Relaxed structures from a DFT study of Ti at the coincidence interface of Cu(111) with Ta-terminated trigonal Ta2N(0001)

They can include metastable forms and reference structures, such as a clean host or a free molecule. Learned potentials proposed many of the starting structures, and made any amorphous part.

A periodic cell (Cu90N18Ta36Ti), relaxed in r2SCAN with the first 31 atoms held:
145
Lattice="8.849 2.1896 0 -6.3207 6.5687 0 0 0 24.4581" pbc="T T T"
N 0.414 4.614 19.546
N 3.371 5.349 19.546
N 1.256 7.543 19.546
N -0.437 1.718 19.59
N 2.528 2.434 19.555
N 5.494 3.158 19.59
N -2.545 3.871 19.59
N -4.647 6.081 19.555
N -1.689 6.802 19.555
Ta 1.271 1.219 20.847
Ta 4.208 1.929 20.847
Ta -2.966 5.6 20.847
Ta 7.206 2.64 20.903
Ta -0.844 3.46 20.903
Ta 2.095 4.14 20.853
Ta 4.999 4.837 20.903
Ta 0.005 6.324 20.853
Ta 2.941 7.042 20.853
Cu 0.53 4.938 23.033
Cu 3.032 5.288 23.033
Cu -3.376 7.295 23.031
Cu 1.479 7.28 23.033
Cu 0.284 0.52 23.115
Cu 1.645 2.766 23.072
Cu 4.096 3.133 23.115
Cu -1.868 5.094 23.115
Cu -4.493 5.151 23.072
Cu -0.961 7.4 23.072
Cu -0.794 2.678 23.284
Cu 6.504 2.988 23.284
Cu 5.651 5.271 23.284
Cu 2.854 2.184 0.719
Cu 1.631 4.367 0.689
Cu 0.273 6.53 0.67
Cu -4.743 6.583 0.723
Cu -2.228 6.559 0.704
Cu 2.825 6.624 0.673
Cu 0.363 2.141 0.823
Cu 5.301 2.178 0.79
Cu 7.839 2.178 0.76
Cu -0.913 4.326 0.761
Cu -3.467 4.44 0.798
Cu 4.124 4.442 0.751
Cu 6.633 4.376 0.882
Cu 4.015 1.447 2.82
Cu 1.514 1.452 2.835
Cu 2.764 3.648 2.788
Cu 5.275 3.639 2.837
Cu -2.308 3.67 2.834
Cu 0.243 3.657 2.813
Cu -1.042 5.843 2.786
Cu 1.488 5.844 2.759
Cu -3.573 5.858 2.814
Cu 4.005 5.854 2.793
Cu 0.222 8.014 2.817
Cu 2.751 8.03 2.795
Cu -1.021 1.45 2.853
Cu 0.147 0.715 4.878
Cu 2.679 0.723 4.883
Cu -1.135 2.932 4.854
Cu 1.409 2.926 4.857
Cu 3.941 2.916 4.877
Cu 6.473 2.912 4.894
Cu -2.392 5.122 4.861
Cu 0.141 5.125 4.862
Cu 2.667 5.115 4.852
Cu 5.195 5.105 4.857
Cu -1.113 7.297 4.896
Cu 1.408 7.291 4.891
Cu 3.93 7.291 4.862
Cu 0.023 2.204 6.859
Cu 2.599 2.186 6.893
Cu -3.733 4.361 6.906
Cu -1.23 4.394 6.903
Cu 1.331 4.4 6.908
Cu 3.863 4.39 6.917
Cu 6.36 4.381 6.932
Cu -4.997 6.547 6.914
Cu -2.457 6.549 6.944
Cu 5.128 2.185 6.965
Cu 7.641 2.18 6.985
Cu 0.064 6.564 7.004
Cu 2.595 6.578 6.975
Cu 1.19 1.494 8.832
Cu 2.569 3.643 8.905
Cu -0.038 3.709 8.876
Cu 3.745 1.377 8.975
Cu -1.353 1.515 8.988
Cu -2.567 3.647 9.011
Cu 5.01 3.629 9.034
Cu -3.832 5.78 8.958
Cu 3.796 5.83 9.032
Cu -1.287 5.794 9.09
Cu 1.319 5.871 9.075
Cu -0.052 8.013 9.092
Cu 2.499 8.11 9.097
Cu 1.177 3.003 10.758
Ti 2.037 0.643 11.037
Cu -0.403 1.052 11.128
Cu 3.61 2.656 11.055
Cu -1.274 3.268 11.107
Cu 2.621 4.89 11.139
Cu 6.04 2.905 11.18
Cu -2.804 5.128 11.173
Cu 5.051 5.069 11.175
Cu 0.161 5.234 11.158
Cu -1.46 7.142 11.195
Cu 3.494 7.139 11.152
Cu 1.139 7.463 11.224
Ta 0.878 2.897 13.248
Ta -2.053 2.166 13.354
Ta 3.873 3.687 13.355
Ta -4.158 4.391 13.388
Ta -1.218 5.112 13.355
Ta 1.717 5.859 13.372
Ta -6.236 6.516 13.36
Ta -3.247 7.311 13.424
Ta -0.35 8.024 13.398
N -0.359 1.698 14.63
N 2.551 2.463 14.63
N 0.469 4.601 14.638
N 5.524 3.164 14.675
N -2.472 3.882 14.656
N 3.41 5.353 14.666
N -4.578 6.09 14.681
N -1.586 6.782 14.706
N 1.313 7.536 14.695
Ta 1.303 1.225 15.924
Ta 4.253 1.948 15.929
Ta 7.21 2.679 15.937
Ta -0.796 3.401 15.924
Ta 2.146 4.13 15.929
Ta 5.102 4.864 15.94
Ta -2.901 5.592 15.948
Ta 0.05 6.317 15.961
Ta 2.996 7.05 15.954
Ta 0.004 0.002 18.292
Ta 0.842 2.91 18.289
Ta 3.801 3.637 18.289
Ta -4.204 4.37 18.295
Ta 6.746 4.373 18.308
Ta -1.266 5.098 18.295
Ta 1.692 5.832 18.29
Ta -3.368 7.292 18.279
Ta -0.42 8.028 18.288

A slab (Cu90N18Ta36Ti), relaxed in r2SCAN with the first 31 atoms held:
145
Lattice="8.849 2.1896 0 -6.3207 6.5687 0 0 0 35.14" pbc="T T F"
N -0.431 1.711 12.709
N 2.533 2.427 12.674
N 5.499 3.151 12.709
N -2.539 3.864 12.709
N 0.419 4.607 12.664
N 3.376 5.342 12.664
N -4.642 6.074 12.674
N -1.684 6.795 12.674
N 1.262 7.536 12.664
Ta 1.276 1.212 13.966
Ta 4.213 1.922 13.966
Ta 7.211 2.633 14.022
Ta -0.839 3.453 14.022
Ta 2.1 4.133 13.972
Ta 5.005 4.83 14.022
Ta -2.961 5.592 13.966
Ta 0.01 6.317 13.972
Ta 2.946 7.035 13.972
Cu 0.289 0.513 16.234
Cu 1.651 2.758 16.191
Cu 4.101 3.126 16.234
Cu 0.535 4.931 16.152
Cu -4.488 5.143 16.191
Cu -1.862 5.087 16.234
Cu 3.038 5.28 16.152
Cu -3.371 7.288 16.15
Cu 1.484 7.273 16.152
Cu -0.956 7.393 16.191
Cu -0.789 2.671 16.403
Cu 6.509 2.981 16.403
Cu 5.657 5.264 16.403
Ta 0.84 2.911 6.503
Ta 3.793 3.641 6.503
Ta 6.741 4.371 6.499
Ta -1.266 5.099 6.503
Ta 1.684 5.83 6.508
Ta 4.635 6.559 6.504
Ta -3.372 7.29 6.502
Ta -0.422 8.021 6.503
Ta 2.526 8.751 6.502
N -0.425 1.693 7.779
N 2.528 2.422 7.779
N 5.479 3.154 7.78
N -2.528 3.88 7.78
N 0.419 4.61 7.78
N 3.373 5.341 7.78
N -4.636 6.072 7.778
N -1.687 6.802 7.779
N 1.262 7.535 7.78
Ta 1.264 1.207 9.038
Ta 4.214 1.936 9.039
Ta 7.162 2.666 9.043
Ta -0.843 3.395 9.043
Ta 2.108 4.125 9.042
Ta 5.057 4.856 9.043
Ta -2.951 5.585 9.04
Ta -0.001 6.314 9.042
Ta 2.948 7.046 9.041
Ta 0.838 2.905 11.396
Ta 3.797 3.634 11.397
Ta 6.742 4.368 11.417
Ta -1.27 5.097 11.397
Ta 1.685 5.827 11.388
Ta 4.64 6.555 11.397
Ta -3.371 7.287 11.389
Ta -0.422 8.023 11.396
Ta 2.53 8.752 11.396
Cu 2.964 2.173 18.297
Cu 7.944 2.169 18.343
Cu -0.8 4.321 18.338
Cu 1.743 4.354 18.258
Cu 4.238 4.43 18.339
Cu 0.384 6.519 18.257
Cu -4.632 6.571 18.297
Cu -2.116 6.552 18.298
Cu 2.938 6.614 18.256
Cu 0.472 2.128 18.387
Cu 5.414 2.167 18.391
Cu -3.345 4.433 18.392
Cu 6.744 4.366 18.466
Cu 1.691 5.827 20.336
Cu -0.821 1.442 20.437
Cu 1.709 1.441 20.415
Cu 4.203 1.435 20.414
Cu -2.1 3.648 20.437
Cu 0.439 3.64 20.39
Cu 2.957 3.635 20.375
Cu 5.466 3.633 20.442
Cu -3.371 5.846 20.415
Cu -0.842 5.826 20.376
Cu 4.208 5.844 20.395
Cu 0.417 8.002 20.394
Cu 2.953 8.021 20.375
Cu 0.427 5.101 22.443
Cu 2.948 5.091 22.445
Cu 1.692 7.277 22.445
Cu 0.434 0.707 22.477
Cu -0.834 2.906 22.48
Cu 1.684 2.908 22.453
Cu 4.209 2.899 22.478
Cu 6.753 2.9 22.468
Cu -4.633 5.094 22.465
Cu -2.102 5.095 22.465
Cu 5.476 5.093 22.481
Cu -3.367 7.283 22.489
Cu -0.841 7.282 22.465
Cu 0.425 2.174 24.533
Cu 2.943 2.183 24.541
Cu 5.488 2.177 24.536
Cu 8.018 2.172 24.528
Cu -3.368 4.361 24.533
Cu -0.834 4.368 24.524
Cu 1.684 4.371 24.517
Cu 4.213 4.359 24.536
Cu 6.747 4.366 24.534
Cu -2.103 6.547 24.541
Cu -4.623 6.556 24.548
Cu 0.421 6.559 24.527
Cu 2.953 6.553 24.52
Cu -0.858 1.444 26.587
Cu 1.655 1.419 26.614
Cu -2.089 3.65 26.585
Cu 0.434 3.617 26.582
Cu 2.923 3.657 26.607
Cu 5.474 3.675 26.606
Cu -3.372 5.788 26.613
Cu -0.799 5.808 26.605
Cu 1.686 5.839 26.583
Cu 4.205 5.814 26.588
Cu 0.458 8.025 26.605
Cu 2.968 8.006 26.592
Ti 4.217 1.444 26.728
Cu 0.406 0.708 28.64
Cu -0.837 2.905 28.627
Cu 1.696 2.9 28.638
Cu 6.737 2.901 28.636
Cu -4.642 5.087 28.646
Cu -2.099 5.104 28.638
Cu 0.442 5.082 28.632
Cu 2.952 5.109 28.641
Cu 5.488 5.116 28.634
Cu 1.703 7.278 28.642
Cu 4.219 2.927 28.771
Cu -3.384 7.276 28.779
Cu -0.82 7.272 28.774

A slab (Cu91N18Ta36Ti, net moment 2.1 μB), relaxed in r2SCAN with the first 31 atoms held:
146
Lattice="8.849 2.1896 0 -6.3207 6.5687 0 0 0 35.14" pbc="T T F"
N -0.431 1.711 12.709
N 2.533 2.427 12.674
N 5.499 3.151 12.709
N -2.539 3.864 12.709
N 0.419 4.607 12.664
N 3.376 5.342 12.664
N -4.642 6.074 12.674
N -1.684 6.795 12.674
N 1.262 7.536 12.664
Ta 1.276 1.212 13.966
Ta 4.213 1.922 13.966
Ta 7.211 2.633 14.022
Ta -0.839 3.453 14.022
Ta 2.1 4.133 13.972
Ta 5.005 4.83 14.022
Ta -2.961 5.592 13.966
Ta 0.01 6.317 13.972
Ta 2.946 7.035 13.972
Cu 0.289 0.513 16.234
Cu 1.651 2.758 16.191
Cu 4.101 3.126 16.234
Cu 0.535 4.931 16.152
Cu -4.488 5.143 16.191
Cu -1.862 5.087 16.234
Cu 3.038 5.28 16.152
Cu -3.371 7.288 16.15
Cu 1.484 7.273 16.152
Cu -0.956 7.393 16.191
Cu -0.789 2.671 16.403
Cu 6.509 2.981 16.403
Cu 5.657 5.264 16.403
Ti 0.009 6.317 4.388
Ta 0.84 2.909 6.48
Ta 3.793 3.64 6.496
Ta 6.741 4.37 6.491
Ta -1.257 5.107 6.469
Ta 1.673 5.833 6.476
Ta 4.635 6.558 6.496
Ta -3.373 7.289 6.481
Ta -0.419 8.008 6.471
Ta 2.527 8.751 6.48
N -0.417 1.691 7.776
N 2.522 2.417 7.775
N 5.474 3.173 7.782
N -2.542 3.867 7.781
N 0.419 4.609 7.78
N 3.392 5.337 7.783
N -4.638 6.08 7.775
N -1.687 6.802 7.779
N 1.263 7.535 7.781
Ta 1.264 1.208 9.047
Ta 4.213 1.941 9.047
Ta -0.847 3.393 9.05
Ta 2.112 4.125 9.049
Ta -2.953 5.583 9.046
Ta -0.002 6.314 9.048
Ta 2.952 7.046 9.05
Ta 7.161 2.671 9.051
Ta 5.057 4.857 9.067
Ta 0.839 2.905 11.399
Ta 3.795 3.632 11.406
Ta 6.745 4.367 11.426
Ta -1.27 5.096 11.402
Ta 1.686 5.827 11.393
Ta 4.64 6.557 11.405
Ta -3.371 7.287 11.391
Ta -0.422 8.022 11.401
Ta 2.53 8.753 11.399
Cu 2.962 2.171 18.296
Cu 7.943 2.168 18.339
Cu -0.801 4.318 18.34
Cu 1.741 4.352 18.255
Cu 4.237 4.428 18.339
Cu 0.381 6.518 18.255
Cu -4.634 6.57 18.297
Cu -2.118 6.551 18.297
Cu 2.936 6.612 18.256
Cu 0.467 2.126 18.389
Cu 5.411 2.166 18.389
Cu -3.347 4.432 18.39
Cu 6.743 4.368 18.468
Cu 1.685 5.823 20.332
Cu -0.831 1.436 20.44
Cu 1.703 1.438 20.412
Cu 4.199 1.432 20.412
Cu 0.439 3.634 20.392
Cu 2.953 3.632 20.372
Cu 5.464 3.629 20.439
Cu -2.105 3.65 20.44
Cu -3.375 5.843 20.413
Cu -0.847 5.822 20.373
Cu 4.204 5.84 20.392
Cu 0.413 7.998 20.391
Cu 2.949 8.018 20.373
Cu 0.421 5.093 22.439
Cu 2.941 5.087 22.438
Cu 1.686 7.272 22.438
Cu 0.426 0.702 22.472
Cu -0.841 2.901 22.476
Cu 1.684 2.899 22.46
Cu 4.203 2.895 22.473
Cu 6.74 2.892 22.476
Cu -4.639 5.088 22.46
Cu -2.108 5.097 22.473
Cu 5.471 5.09 22.476
Cu -3.374 7.278 22.485
Cu -0.846 7.276 22.461
Cu 0.417 2.167 24.531
Cu 2.941 2.171 24.536
Cu 5.471 2.17 24.532
Cu 8.002 2.163 24.525
Cu -3.375 4.36 24.531
Cu -0.845 4.362 24.524
Cu 1.679 4.36 24.515
Cu 4.203 4.36 24.525
Cu 6.737 4.358 24.532
Cu -4.639 6.545 24.536
Cu 0.418 6.549 24.515
Cu 2.944 6.546 24.515
Cu -2.11 6.551 24.536
Cu -0.851 1.429 26.584
Cu 1.677 1.431 26.591
Cu 4.205 1.433 26.591
Cu -2.112 3.623 26.584
Cu 0.414 3.622 26.581
Cu 2.938 3.623 26.584
Cu 5.467 3.624 26.584
Cu -3.377 5.811 26.591
Cu -0.848 5.813 26.584
Cu 1.678 5.812 26.577
Cu 4.205 5.812 26.582
Cu 0.414 8.001 26.582
Cu 2.943 7.998 26.585
Cu 0.413 0.699 28.628
Cu -0.85 2.889 28.624
Cu 1.676 2.889 28.627
Cu 4.205 2.891 28.628
Cu 6.733 2.89 28.624
Cu -4.643 5.078 28.628
Cu -2.113 5.08 28.627
Cu 0.415 5.079 28.623
Cu 2.941 5.079 28.624
Cu 5.47 5.08 28.625
Cu -3.379 7.269 28.632
Cu -0.849 7.269 28.626
Cu 1.678 7.268 28.624

A slab (Cu90N18Ta36Ti, net moment 0.9 μB), relaxed in r2SCAN with the first 31 atoms held:
145
Lattice="8.849 2.1896 0 -6.3207 6.5687 0 0 0 35.14" pbc="T T F"
N -0.431 1.711 12.709
N 2.533 2.427 12.674
N 5.499 3.151 12.709
N -2.539 3.864 12.709
N 0.419 4.607 12.664
N 3.376 5.342 12.664
N -4.642 6.074 12.674
N -1.684 6.795 12.674
N 1.262 7.536 12.664
Ta 1.276 1.212 13.966
Ta 4.213 1.922 13.966
Ta 7.211 2.633 14.022
Ta -0.839 3.453 14.022
Ta 2.1 4.133 13.972
Ta 5.005 4.83 14.022
Ta -2.961 5.592 13.966
Ta 0.01 6.317 13.972
Ta 2.946 7.035 13.972
Cu 0.289 0.513 16.234
Cu 1.651 2.758 16.191
Cu 4.101 3.126 16.234
Cu 0.535 4.931 16.152
Cu -4.488 5.143 16.191
Cu -1.862 5.087 16.234
Cu 3.038 5.28 16.152
Cu -3.371 7.288 16.15
Cu 1.484 7.273 16.152
Cu -0.956 7.393 16.191
Cu -0.789 2.671 16.403
Cu 6.509 2.981 16.403
Cu 5.657 5.264 16.403
Ta 0.84 2.912 6.503
Ta 3.793 3.642 6.503
Ta 6.741 4.372 6.499
Ta -1.265 5.1 6.503
Ta 1.685 5.831 6.508
Ta 4.635 6.56 6.503
Ta -3.372 7.291 6.502
Ta -0.421 8.022 6.503
Ta 2.526 8.752 6.503
N -0.424 1.694 7.779
N 2.528 2.423 7.778
N 5.479 3.155 7.779
N -2.528 3.881 7.779
N 0.419 4.611 7.78
N 3.374 5.343 7.78
N -4.635 6.073 7.778
N -1.686 6.803 7.779
N 1.263 7.535 7.78
Ta 1.264 1.207 9.039
Ta 4.214 1.937 9.039
Ta 7.162 2.667 9.043
Ta -0.843 3.396 9.043
Ta 2.108 4.126 9.042
Ta 5.057 4.857 9.043
Ta -2.95 5.586 9.039
Ta -0.001 6.315 9.042
Ta 2.949 7.046 9.041
Ta 0.839 2.905 11.396
Ta 3.797 3.634 11.397
Ta 6.743 4.368 11.417
Ta -1.27 5.096 11.398
Ta 1.686 5.828 11.388
Ta 4.64 6.555 11.396
Ta -3.371 7.287 11.389
Ta -0.422 8.023 11.396
Ta 2.53 8.753 11.396
Cu 2.962 2.171 18.297
Cu 7.943 2.167 18.339
Cu -0.801 4.317 18.34
Cu 1.742 4.353 18.255
Cu 4.237 4.428 18.339
Cu 0.381 6.518 18.256
Cu -4.634 6.57 18.297
Cu -2.119 6.552 18.296
Cu 2.936 6.612 18.256
Cu 0.467 2.126 18.39
Cu 5.411 2.166 18.389
Cu -3.347 4.432 18.39
Cu 6.742 4.366 18.467
Cu 1.686 5.824 20.331
Cu -0.832 1.435 20.439
Cu 1.704 1.438 20.412
Cu 4.2 1.433 20.414
Cu -2.105 3.647 20.438
Cu 0.442 3.635 20.39
Cu 2.954 3.631 20.374
Cu 5.463 3.628 20.441
Cu -3.375 5.843 20.413
Cu -0.848 5.823 20.37
Cu 4.204 5.84 20.392
Cu 0.413 7.998 20.391
Cu 2.95 8.018 20.374
Cu 0.421 5.095 22.433
Cu 2.943 5.086 22.44
Cu 1.689 7.271 22.439
Cu 0.426 0.701 22.473
Cu -0.836 2.901 22.47
Cu 1.687 2.898 22.46
Cu 4.205 2.894 22.481
Cu 6.742 2.891 22.477
Cu -4.638 5.088 22.462
Cu -2.108 5.094 22.467
Cu 5.471 5.089 22.475
Cu -3.373 7.276 22.486
Cu -0.844 7.276 22.461
Cu 0.422 2.166 24.531
Cu 2.942 2.167 24.54
Cu 5.475 2.167 24.535
Cu 8.006 2.162 24.529
Cu -3.374 4.356 24.53
Cu -0.843 4.361 24.514
Cu 1.678 4.359 24.509
Cu 4.204 4.359 24.528
Cu 6.742 4.358 24.527
Cu -4.637 6.543 24.54
Cu -2.107 6.545 24.53
Cu 0.42 6.548 24.514
Cu 2.946 6.545 24.519
Cu -0.842 1.432 26.58
Cu 1.682 1.433 26.597
Cu 4.207 1.44 26.605
Cu -2.104 3.623 26.579
Cu 0.414 3.624 26.576
Cu 2.949 3.619 26.599
Cu 5.464 3.617 26.6
Cu -3.372 5.803 26.587
Cu -0.845 5.808 26.578
Cu 1.676 5.813 26.573
Cu 4.211 5.808 26.589
Cu 0.414 8 26.589
Cu 2.946 7.997 26.596
Cu 0.437 0.697 28.644
Cu -0.868 2.891 28.63
Cu 1.639 2.872 28.638
Cu 6.78 2.902 28.635
Cu -4.651 5.061 28.642
Cu -2.096 5.095 28.632
Cu 0.427 5.058 28.628
Cu 2.912 5.11 28.633
Cu 5.481 5.123 28.635
Cu -3.386 7.223 28.642
Cu -0.811 7.24 28.636
Cu 1.672 7.286 28.639
Ti 4.208 2.889 28.818
